Relaxed surfaces of KN5Zr4 (R-3m)

Miller indices refer to the conventional cell with roughly a = 3.3 Å, c = 42.6 Å. A slab's termination, or an adsorbate's site, needn't be the most stable one. Unless it was free, the lattice is the bulk crystal's, which may come from another functional.

A (1 0 -1 10) slab (5 K, 25 N and 20 Zr atoms), relaxed in r2SCAN:
50
Lattice="3.2773 0 0 0 17.19 0 0 0 25.8092" pbc="T T F"
K 1.639 6.219 7.661
N 0 8.681 7.804
Zr 1.639 9.873 8.077
N 0 11.779 8.179
N 0 14.828 8.223
N 0 0.825 8.305
Zr 1.639 13.26 8.323
Zr 1.639 2.455 8.467
N 0 3.818 8.454
Zr 1.639 16.424 8.456
N 1.639 10.088 10.181
K 0 7.775 10.421
N 1.639 13.153 10.45
Zr 0 11.404 10.466
N 1.639 2.451 10.605
Zr 0 4.236 10.569
Zr 0 14.836 10.573
N 1.639 16.396 10.619
Zr 0 0.76 10.65
N 1.639 5.535 10.812
N 0 11.684 12.583
Zr 1.639 13.019 12.842
N 0 0.785 12.905
N 0 4.041 12.896
K 1.639 9.38 12.905
N 0 14.719 12.913
Zr 1.639 16.351 12.852
Zr 1.639 2.408 12.957
Zr 1.639 5.741 12.967
N 0 7.076 13.226
N 1.639 13.224 14.997
Zr 0 0.81 15.159
N 1.639 2.364 15.19
Zr 0 3.924 15.236
Zr 0 14.524 15.24
N 1.639 16.309 15.204
Zr 0 7.356 15.343
N 1.639 5.606 15.359
K 0 10.984 15.389
N 1.639 8.672 15.628
Zr 1.639 16.304 17.342
Zr 1.639 2.336 17.353
N 0 14.942 17.355
N 0 0.745 17.504
Zr 1.639 5.5 17.486
N 0 3.932 17.586
N 0 6.98 17.63
Zr 1.639 8.887 17.732
N 0 10.079 18.005
K 1.639 12.541 18.148

A (0001) slab (2 K, 10 N and 8 Zr atoms), relaxed in r2SCAN:
20
Lattice="3.2773 0 0 0 5.6764 0 0 0 29.9124" pbc="T T F"
K 0 0.084 7.89
N 1.639 4.76 9.905
N 0 1.862 9.967
Zr 0 3.768 10.807
Zr 1.639 0.956 10.903
N 1.639 2.851 12.332
N 0 5.665 12.359
Zr 0 1.898 13.678
Zr 1.639 4.724 13.66
N 1.639 0.946 14.956
N 0 3.784 14.956
Zr 0 5.67 16.234
Zr 1.639 2.845 16.252
N 0 1.903 17.553
N 1.639 4.718 17.58
Zr 1.639 0.937 19.009
Zr 0 3.8 19.106
N 0 0.03 19.946
N 1.639 2.808 20.007
K 0 1.808 22.023

A (10-17) slab (4 K, 20 N and 16 Zr atoms), relaxed in r2SCAN with the first 15 atoms held:
40
Lattice="3.2773 0 0 -1.6386 15.8066 0 0 0 25.9394" pbc="T T F"
N 1.639 0.562 11.064
Zr 0 2.193 11.354
N 1.639 3.741 11.681
Zr 0 5.29 12.009
N 1.639 6.92 12.298
Zr 0 8.617 12.557
N 1.639 14.574 12.934
N 1.639 9.904 13.005
K 0 12.239 12.97
Zr 1.639 0.055 13.382
N 0 1.752 13.641
Zr 1.639 3.382 13.931
N 0 4.931 14.258
Zr 1.639 6.479 14.586
N 0 8.109 14.875
K 0 10.942 6.102
N 1.639 12.562 7.517
Zr 0 13.633 8.175
N 1.639 15.384 8.598
Zr 1.639 1.03 8.963
N 0 2.598 9.056
Zr 1.639 4.091 9.553
N 0 5.688 9.755
K 1.639 10.909 9.968
Zr 1.639 7.297 10.153
N 0 13.371 10.268
N 0 8.6 10.396
Zr 1.639 14.622 10.805
Zr 1.639 9.917 15.159
N 1.639 0.096 15.536
N 0 11.118 15.629
Zr 0 1.387 15.765
N 1.639 2.987 16.203
K 1.639 13.618 16.198
Zr 0 4.573 16.385
N 1.639 6.061 16.851
Zr 0 7.69 16.976
N 1.639 9.039 17.324
Zr 0 10.921 17.807
N 1.639 11.936 18.26

A (10-14) slab (4 K, 20 N and 16 Zr atoms), relaxed in r2SCAN:
40
Lattice="3.2773 0 0 0 14.8429 0 0 0 28.5412" pbc="T T F"
N 0 0.53 7.745
Zr 1.639 1.477 8.356
N 0 3.19 9.203
K 0 13.452 9.428
Zr 1.639 4.473 9.824
N 0 6.027 10.234
N 1.639 0.823 10.442
Zr 1.639 7.442 10.905
Zr 0 1.94 11.144
N 0 8.947 11.322
N 1.639 3.639 11.775
Zr 1.639 10.499 12.01
Zr 0 5.181 12.438
N 0 11.776 12.402
K 1.639 14.04 12.77
N 1.639 6.737 12.864
N 0 1.528 13.279
Zr 0 8.194 13.559
Zr 1.639 2.71 13.904
N 1.639 9.792 13.972
N 0 4.328 14.569
Zr 0 11.41 14.637
Zr 1.639 5.925 14.982
N 1.639 12.591 15.262
N 0 7.382 15.677
K 0 0.079 15.771
N 1.639 2.343 16.139
Zr 1.639 8.938 16.103
Zr 0 3.621 16.531
N 0 10.48 16.767
N 1.639 5.172 17.219
Zr 1.639 12.179 17.397
Zr 0 6.677 17.637
N 0 13.296 18.1
N 1.639 8.092 18.307
Zr 0 9.647 18.717
K 1.639 0.668 19.113
N 1.639 10.929 19.338
Zr 0 12.642 20.186
N 1.639 13.589 20.796

A (10-17) slab (8 K, 40 N and 32 Zr atoms), relaxed in r2SCAN:
80
Lattice="6.5546 0 0 -1.6386 15.8066 0 0 0 25.8684" pbc="T T F"
N 1.639 4.05 7.988
Zr 0.066 5.37 8.272
Zr 3.211 5.37 8.272
N 1.639 6.939 8.432
N 4.916 6.947 8.467
K 0.001 12.244 8.558
K 3.275 12.251 8.555
Zr -0.012 8.499 8.859
Zr 3.289 8.499 8.859
N 1.639 9.859 9.081
N 4.916 9.87 9.063
N 1.638 14.592 9.084
N 4.916 14.591 9.085
Zr 0 15.727 9.496
Zr 3.277 15.735 9.508
N -0.02 1.787 9.863
N 3.297 1.787 9.863
Zr 1.639 3.209 9.911
Zr 4.916 3.196 10.095
N 0.005 4.865 10.367
N 3.273 4.865 10.366
Zr 1.639 6.47 10.737
Zr 4.916 6.481 10.721
N -0.005 8.147 10.965
N 3.282 8.147 10.965
Zr 1.639 9.885 11.199
Zr 4.916 9.899 11.202
K 1.639 13.398 11.569
K 4.916 13.403 11.571
N 0 15.709 11.612
N 3.277 15.708 11.623
N 0 11.125 11.66
N 3.277 11.125 11.661
Zr 0.007 1.168 12.068
Zr 3.271 1.167 12.068
N 1.639 2.924 12.33
N 4.916 2.927 12.313
Zr 0.016 4.539 12.607
Zr 3.261 4.539 12.607
N 4.916 6.105 12.909
N 1.639 6.134 12.959
Zr -0.016 7.701 13.262
Zr 3.293 7.701 13.262
N 4.916 9.315 13.538
N 1.639 9.312 13.555
Zr -0.007 11.072 13.801
Zr 3.284 11.072 13.801
N 0 1.115 14.208
N 3.278 1.115 14.208
N 1.639 12.338 14.245
N 4.916 12.337 14.256
K 0 14.642 14.298
K 3.277 14.648 14.299
Zr 1.639 2.341 14.666
Zr 4.916 2.354 14.669
N 0.005 4.092 14.903
N 3.272 4.092 14.903
Zr 1.639 5.759 15.147
Zr 4.916 5.769 15.132
N -0.005 7.375 15.502
N 3.282 7.375 15.502
Zr 1.639 9.043 15.773
Zr 4.916 9.03 15.958
N 0.02 10.453 16.006
N 3.257 10.453 16.005
Zr 1.639 12.311 16.36
Zr 4.916 12.319 16.373
N 1.639 2.369 16.805
N 4.916 2.381 16.788
N 0 13.455 16.783
N 3.278 13.454 16.785
Zr 0.012 3.74 17.009
Zr 3.266 3.74 17.009
K 1.641 15.795 17.313
K 4.915 15.802 17.31
N 1.639 5.292 17.401
N 4.916 5.3 17.436
Zr -0.066 6.869 17.596
Zr 3.343 6.869 17.596
N 4.916 8.19 17.88
